Relaxed structures: Ta5Cu4Ge4

Films of Ta5Cu4Ge4 with (101) faces were cut to different thicknesses. Each has the bulk's composition, and bare surfaces. Indices refer to the conventional cell of the ordered crystal (I4/m). The in-plane lattice was held at the bulk's, and all atoms relaxed.

Ta5Cu4Ge4 (I4/m), relaxed in PBEsol:
{"group": "I4/m", "cell": {"a": 10.207, "c": 3.649}, "sites": [["Cu", "8h", 0.0804, 0.3985, 0.5], ["Ge", "8h", 0.0614, 0.2524, 0], ["Ta", "2a", 0, 0, 0], ["Ta", "8h", 0.1269, 0.805, 0.5]]}

The (101) surface of Ta5Cu4Ge4 (I4/m), 3.4 Å film, relaxed in r2SCAN:
13
Lattice="7.4766 -0.0019 0 -0.4496 7.4623 0 0 0 15.8826" pbc="T T F"
Ge 1.607 4.498 6.487
Cu 4.557 4.72 6.666
Ta 0.682 2.01 7
Ge 3.011 0.647 7.194
Ta 5.343 7.458 7.55
Cu 3.151 3.003 7.798
Ta 0.45 6.615 7.941
Cu 5.675 2.763 8.084
Ta 3.033 5.771 8.333
Ge 5.815 5.119 8.689
Ta 0.667 3.759 8.883
Cu 4.268 1.047 9.217
Ge 7.219 1.269 9.396

The (101) surface of Ta5Cu4Ge4 (I4/m), 3.4 Å film, relaxed in PBEsol:
13
Lattice="7.4457 -0.0017 0 -0.4475 7.4313 0 0 0 15.8826" pbc="T T F"
Ge 1.623 4.487 6.482
Cu 4.491 4.724 6.653
Ta 0.66 1.985 7.029
Ge 3 0.661 7.215
Ta 5.324 7.409 7.531
Cu 3.139 3.001 7.842
Ta 0.448 6.588 7.941
Cu 5.651 2.742 8.041
Ta 3.018 5.766 8.352
Ge 5.79 5.082 8.668
Ta 0.684 3.76 8.854
Cu 4.298 1.019 9.229
Ge 7.166 1.256 9.401

The (101) surface of Ta5Cu4Ge4 (I4/m), 6.9 Å film, relaxed in r2SCAN:
26
Lattice="7.4766 -0.0019 0 -0.4496 7.4623 0 0 0 19.3183" pbc="T T F"
Cu 4.267 4.44 6.914
Ge 6.657 4.407 6.888
Ge 1.858 4.535 6.892
Ta 0.847 2.084 7.114
Cu 5.358 2.18 7.232
Ge 3.251 0.645 7.486
Ta 5.327 6.746 7.505
Ta 0.543 6.598 8.097
Cu 3.117 2.864 8.285
Ge 6.744 1.261 8.884
Ta 3.188 5.895 9.038
Ta 0.558 3.811 9.291
Cu 5.27 3.94 9.378
Cu 4.456 0.98 9.94
Ta 1.69 1.111 10.027
Ta 6.088 6.487 10.28
Ge 2.981 3.659 10.434
Cu 6.609 2.056 11.033
Ta 1.256 5.786 11.221
Ge 6.474 4.275 11.832
Ta 3.948 5.636 11.813
Cu 4.367 2.74 12.087
Ta 1.401 2.838 12.204
Ge 0.391 0.387 12.426
Ge 3.068 0.513 12.43
Cu 5.458 0.48 12.404

The (101) surface of Ta5Cu4Ge4 (I4/m), 6.9 Å film, relaxed in PBEsol:
26
Lattice="7.4457 -0.0017 0 -0.4475 7.4313 0 0 0 19.3183" pbc="T T F"
Cu 4.24 4.441 6.944
Ge 6.613 4.383 6.948
Ge 1.838 4.525 6.901
Ta 0.822 2.055 7.123
Cu 5.314 2.163 7.219
Ge 3.219 0.625 7.474
Ta 5.289 6.749 7.515
Ta 0.524 6.581 8.107
Cu 3.085 2.842 8.265
Ge 6.689 1.283 8.904
Ta 3.172 5.881 9.053
Ta 0.564 3.803 9.306
Cu 5.257 3.902 9.388
Cu 4.428 0.998 9.93
Ta 1.675 1.099 10.013
Ta 6.066 6.45 10.265
Ge 2.996 3.616 10.414
Cu 6.6 2.058 11.053
Ta 1.268 5.752 11.212
Ge 6.466 4.275 11.844
Ta 3.949 5.582 11.803
Cu 4.371 2.737 12.1
Ta 1.418 2.846 12.195
Ge 0.401 0.377 12.417
Ge 3.073 0.517 12.371
Cu 5.445 0.459 12.374

The (101) surface of Ta5Cu4Ge4 (I4/m), 10.3 Å film, relaxed in r2SCAN:
39
Lattice="7.4766 -0.0019 0 -0.4496 7.4623 0 0 0 22.754" pbc="T T F"
Cu 4.319 4.382 6.91
Ge 6.736 4.366 6.877
Ge 1.938 4.581 6.857
Ta 0.985 2.119 7.047
Cu 5.446 2.16 7.25
Ge 3.264 0.614 7.416
Ta 5.368 6.639 7.589
Ta 0.618 6.551 8.12
Cu 3.146 2.863 8.325
Ge 6.97 1.22 8.806
Ta 3.154 5.896 9.083
Ta 0.632 3.787 9.251
Cu 5.223 3.973 9.336
Cu 4.609 1.147 9.461
Ta 1.83 1.057 10.169
Ta 6.059 6.555 10.284
Ge 2.9 3.657 10.517
Cu 6.539 1.972 10.964
Ge 3.61 7.27 11.336
Ge 6.565 4.266 11.418
Ta 1.349 5.769 11.377
Cu 4.086 2.101 11.79
Ge 0.248 0.418 12.237
Ta 4.116 4.98 12.469
Ta 1.318 3.018 12.585
Cu 6.016 2.926 13.293
Cu 5.402 0.1 13.418
Ta 2.516 0.288 13.503
Ta 7.021 5.639 13.671
Ge 3.655 2.853 13.948
Cu 0.002 1.212 14.429
Ta 2.081 4.987 14.634
Ta 4.807 4.896 15.165
Ge -0.116 3.461 15.338
Cu 5.179 1.913 15.504
Ta 2.163 1.956 15.707
Cu 5.856 7.153 15.844
Ge 0.761 6.957 15.897
Ge 3.439 7.169 15.877

The (101) surface of Ta5Cu4Ge4 (I4/m), 10.3 Å film, relaxed in PBEsol:
39
Lattice="7.4457 -0.0017 0 -0.4475 7.4313 0 0 0 22.754" pbc="T T F"
Ge 6.698 4.345 6.938
Cu 4.303 4.381 6.949
Ge 1.927 4.568 6.88
Ta 0.968 2.092 7.067
Cu 5.409 2.145 7.252
Ge 3.239 0.597 7.422
Ta 5.342 6.65 7.584
Ta 0.602 6.53 8.146
Cu 3.118 2.85 8.332
Ge 6.929 1.231 8.833
Ta 3.15 5.873 9.083
Ta 0.629 3.78 9.276
Cu 5.201 3.931 9.365
Cu 4.579 1.147 9.461
Ta 1.821 1.054 10.17
Ta 6.026 6.521 10.282
Ge 2.891 3.648 10.525
Cu 6.504 1.964 10.98
Ge 3.592 7.235 11.326
Ge 6.541 4.253 11.428
Ta 1.344 5.745 11.377
Cu 4.077 2.092 11.774
Ge 0.244 0.41 12.229
Ta 4.107 4.967 12.472
Ta 1.314 3.005 12.584
Cu 6.001 2.909 13.293
Cu 5.38 0.125 13.389
Ta 2.506 0.278 13.478
Ta 6.983 5.614 13.671
Ge 3.652 2.825 13.921
Cu 0.017 1.208 14.422
Ta 2.085 4.96 14.608
Ta 4.791 4.837 15.17
Ge -0.104 3.461 15.332
Cu 5.172 1.912 15.502
Ta 2.168 1.966 15.687
Ge 3.435 7.143 15.816
Cu 5.831 7.107 15.805
Ge 0.761 6.921 15.874
